Relaxed crystal structures

TiTaB4 (P6/mmm), relaxed in PBE:
{"group": "P6/mmm", "cell": {"a": 3.071, "c": 6.519}, "sites": [["Ti", "1a", 0, 0, 0], ["Ta", "1b", 0, 0, 0.5], ["B", "4h", "1/3", "2/3", 0.2429]]}

TiTaSi4 (P6222), relaxed in r2SCAN:
{"group": "P6_222", "cell": {"a": 4.74, "c": 13.127}, "sites": [["Ti", "3c", 0.5, 0, 0], ["Ta", "3d", 0.5, 0, 0.5], ["Si", "6i", 0.1555, 0.311, 0], ["Si", "6j", 0.1644, 0.3288, 0.5]]}

TiTaB4 (Cmcm), relaxed in r2SCAN:
{"group": "Cmcm", "cell": {"a": 6.511, "b": 6.123, "c": 5.304}, "sites": [["Ti", "4c", 0, 0.1248, 0.25], ["Ta", "4c", 0, 0.6251, 0.25], ["B", "16h", 0.2473, 0.1249, 0.5831]]}

TiTaB4 (Pmma), relaxed in r2SCAN:
{"group": "Pmma", "cell": {"a": 5.306, "b": 3.254, "c": 6.124}, "sites": [["Ti", "2e", 0.25, 0, 0.1251], ["Ta", "2e", 0.25, 0, 0.6255], ["B", "4j", 0.5828, 0.5, 0.1224], ["B", "4j", 0.5843, 0.5, 0.6281]]}

TiTaB4 (R-3m), relaxed in r2SCAN:
{"group": "R-3m", "cell": {"a": 3.036, "c": 41.127}, "sites": [["Ti", "6c", 0, 0, 0.039], ["Ta", "6c", 0, 0, 0.1188], ["B", "6c", 0, 0, 0.1737], ["B", "6c", 0, 0, 0.2554], ["B", "6c", 0, 0, 0.3334], ["B", "6c", 0, 0, 0.4118]]}
